Relaxed surfaces of Er4AlS2 (Cmcm)

Miller indices refer to the conventional cell with roughly a = 3.9 Å, b = 12.9 Å, c = 13.3 Å. A slab's termination, or an adsorbate's site, needn't be the most stable one. Unless it was free, the lattice is the bulk crystal's, which may come from another functional.

A (130) slab (8 Al, 32 Er and 16 S atoms), relaxed in r2SCAN:
56
Lattice="8.6453 0 0 0 13.215 0 0 0 25.7016" pbc="T T F"
Al 8.392 9.911 7.647
Er 2.71 9.911 7.921
S 3.49 7.359 8.084
S 3.49 12.463 8.084
Er 6.067 8.184 8.185
Er 6.067 11.639 8.185
S 6.999 0.844 8.677
S 6.999 5.763 8.677
Er 0.937 6.648 8.718
Er 0.937 13.175 8.718
Er 4.405 1.522 9.183
Er 4.405 5.086 9.183
Al 1.968 3.304 9.272
Er 7.642 3.304 9.538
Er 0.352 9.911 10.549
Al 5.998 9.911 10.618
Er 3.491 8.168 10.799
Er 3.491 11.655 10.799
S 0.913 7.378 11.217
S 0.913 12.444 11.217
Er 6.963 6.64 11.386
Er 6.963 13.183 11.386
S 4.401 0.758 11.721
S 4.401 5.849 11.721
Er 1.823 1.603 11.908
Er 1.823 5.005 11.908
Er 5.039 3.304 12.16
Al 7.961 3.304 12.448
Al 3.415 9.911 13.253
Er 6.338 9.911 13.542
Er 0.908 8.21 13.794
Er 0.908 11.612 13.794
S 6.975 7.366 13.98
S 6.975 12.457 13.98
Er 4.413 0.032 14.315
Er 4.413 6.575 14.315
S 1.818 0.771 14.485
S 1.818 5.837 14.485
Er 7.886 1.56 14.902
Er 7.886 5.047 14.902
Al 5.378 3.304 15.083
Er 2.379 3.304 15.153
Er 3.734 9.911 16.163
Al 0.763 9.911 16.43
Er 6.971 8.129 16.518
Er 6.971 11.693 16.518
Er 1.794 0.04 16.984
Er 1.794 6.567 16.984
S 4.377 7.452 17.024
S 4.377 12.371 17.024
Er 5.309 1.576 17.516
Er 5.309 5.032 17.516
S 7.886 0.752 17.617
S 7.886 5.856 17.617
Er 0.021 3.304 17.78
Al 2.984 3.304 18.054

A (023) slab (12 Al, 48 Er and 24 S atoms), relaxed in r2SCAN:
84
Lattice="3.8549 0 0 0 46.7498 0 0 0 26.1804" pbc="T T F"
Er 0 23.256 7.943
Er 1.927 26.239 7.993
Er 1.927 46.166 8.017
Er 0 2.652 8.102
Er 0 42.909 8.221
S 0 32.174 8.72
Er 1.927 30.273 8.75
Er 0 6.7 8.927
S 1.927 8.612 8.964
S 0 20.891 9.131
Al 0 27.981 9.392
S 0 35.923 9.358
Al 1.927 4.378 9.491
S 0 0.494 9.644
S 1.927 24.086 9.587
Er 1.927 33.934 9.591
S 1.927 44.065 9.622
S 1.927 12.269 9.779
Er 1.927 37.858 9.813
Al 0 40.19 9.823
Er 0 10.339 9.928
Al 1.927 16.424 10.054
Er 0 14.142 10.184
Er 0 18.636 10.698
Er 1.927 21.741 10.805
Er 0 25.191 11.105
Er 0 45.07 11.149
Er 1.927 1.642 11.189
Er 1.927 41.971 11.246
Er 0 31.424 11.459
Er 1.927 28.423 11.626
Er 0 4.806 11.744
Er 1.927 7.826 11.68
Er 0 35.642 12.08
S 1.927 37.484 12.411
Er 1.927 12.071 12.548
Al 1.927 33.409 12.643
S 0 13.942 12.829
S 1.927 26.041 12.809
S 0 2.411 12.936
Al 0 9.737 12.959
Er 1.927 15.904 13.09
Er 0 39.279 13.09
Al 0 22.071 13.222
S 0 29.397 13.244
S 1.927 5.767 13.371
S 0 17.866 13.352
Al 1.927 45.149 13.537
Er 1.927 19.736 13.632
S 1.927 41.074 13.77
Er 0 42.915 14.1
Er 0 27.002 14.437
Er 1.927 23.982 14.5
Er 1.927 3.385 14.554
Er 0 0.384 14.721
Er 1.927 36.587 14.935
Er 1.927 30.165 14.991
Er 0 33.488 15.031
Er 0 6.617 15.075
Er 1.927 10.066 15.376
Er 0 13.172 15.482
Er 0 17.666 15.997
Al 1.927 15.384 16.126
Er 0 21.468 16.252
S 1.927 19.539 16.402
Al 0 38.368 16.357
Er 1.927 40.699 16.368
S 0 31.314 16.536
S 1.927 7.722 16.593
S 1.927 34.493 16.558
Er 1.927 44.623 16.59
Al 1.927 27.43 16.69
Al 0 3.827 16.789
S 0 42.635 16.823
S 0 10.917 17.049
S 1.927 23.196 17.216
Er 0 25.107 17.253
Er 1.927 1.535 17.43
S 0 46.384 17.461
Er 0 35.649 17.959
Er 0 29.156 18.078
Er 1.927 5.568 18.187
Er 0 8.552 18.238
Er 1.927 32.391 18.163

A (012) slab (8 Al, 32 Er and 16 S atoms), relaxed in r2SCAN:
56
Lattice="3.8549 0 0 0 28.9055 0 0 0 27.0515" pbc="T T F"
S 0 1.623 7.71
Er 1.927 9.152 8.718
S 0 15.151 8.77
Al 0 23.049 8.877
Er 0 6.084 8.98
Er 1.927 13.259 8.989
Er 0 28.294 9.023
S 0 18.885 9.06
Er 1.927 2.562 9.202
Er 1.927 20.806 9.251
Er 1.927 16.989 9.495
Er 1.927 25.215 9.522
Al 0 11.043 9.885
S 1.927 7.196 10.535
S 0 3.943 10.612
Al 1.927 0.017 11.353
Er 0 14.758 11.568
Er 0 19.018 11.815
S 1.927 20.91 11.89
Er 0 8.475 11.956
Er 1.927 11.791 12.042
Er 0 22.845 11.971
Er 1.927 5.093 12.126
S 1.927 24.79 12.2
Er 0 26.714 12.196
Er 0 2.024 12.523
Al 1.927 16.797 12.63
S 1.927 9.584 13.516
S 0 12.954 13.536
Al 0 5.741 14.422
Er 1.927 20.514 14.528
Er 0 17.445 14.926
Er 1.927 24.73 14.856
S 0 26.654 14.851
Er 0 10.747 15.01
Er 1.927 14.063 15.096
Er 1.927 28.598 15.081
S 0 1.628 15.161
Er 1.927 3.52 15.237
Er 1.927 7.78 15.484
Al 0 22.521 15.698
S 1.927 18.595 16.439
S 0 15.342 16.516
Al 1.927 11.495 17.166
Er 0 26.228 17.529
Er 0 5.549 17.557
Er 0 1.732 17.801
Er 0 19.976 17.85
S 1.927 3.653 17.992
Er 1.927 23.149 18.028
Er 0 9.28 18.062
Er 1.927 16.454 18.072
Al 1.927 28.394 18.174
S 1.927 7.388 18.282
Er 0 13.386 18.334
S 1.927 20.915 19.341

A (131) slab (8 Al, 32 Er and 16 S atoms), relaxed in r2SCAN with the first 17 atoms held:
56
Lattice="8.6453 0 0 2.5783 13.5222 0 0 0 26.1622" pbc="T T F"
Er 8.638 10.271 11.17
S 6.072 11.007 11.62
Er 3.489 11.7 12.046
S 9.551 12.393 12.471
Er 6.985 13.129 12.921
Er 6.06 6.299 13.241
S 3.493 5.443 13.346
Er 2.861 8.042 13.328
Al 8.542 8.057 13.255
Er 0.91 4.635 13.446
S 6.973 3.828 13.546
Al 1.924 1.213 13.637
Er 7.605 1.229 13.564
Er 4.406 2.972 13.651
Er 6.06 9.664 13.971
S 3.493 10.4 14.421
Er 9.556 11.093 14.846
S 8.688 6.645 7.614
Al 4.932 9.299 7.638
S 3.512 4.991 7.736
Er 2.614 7.465 7.792
Er 7.907 9.168 7.947
Er 6.13 5.759 8.019
Er 4.202 2.482 8.131
Al 7.055 2.706 8.061
Er 0.934 4.221 8.201
Er 2.536 10.802 8.456
S 8.619 11.621 8.694
Er 6.033 12.206 9.324
S 3.448 12.964 9.579
Er 6.954 0.227 10.021
Er 8.674 6.892 10.443
Er 5.49 8.649 10.466
Al 2.5 8.664 10.506
Er 1.538 1.788 10.649
Er 3.506 5.213 10.615
S 6.089 6.052 10.596
S 0.94 4.416 10.802
Al 4.486 1.815 10.908
Er 6.994 3.576 10.86
S 6.969 11.792 15.255
Er 4.393 12.493 15.773
Er 3.523 5.663 15.962
Er 6.985 4.016 16.12
Er 8.962 7.448 16.052
Al 5.986 7.421 16.227
Er 5.14 0.609 16.288
Er 1.85 2.403 16.322
S 0.931 4.862 16.307
Al 8.053 0.738 16.413
S 4.42 3.195 16.509
Er 3.485 9.109 16.697
S 9.547 9.719 17.363
Er 6.858 10.309 17.398
S 4.389 11.124 18.188
Er 10.526 12.007 18.202
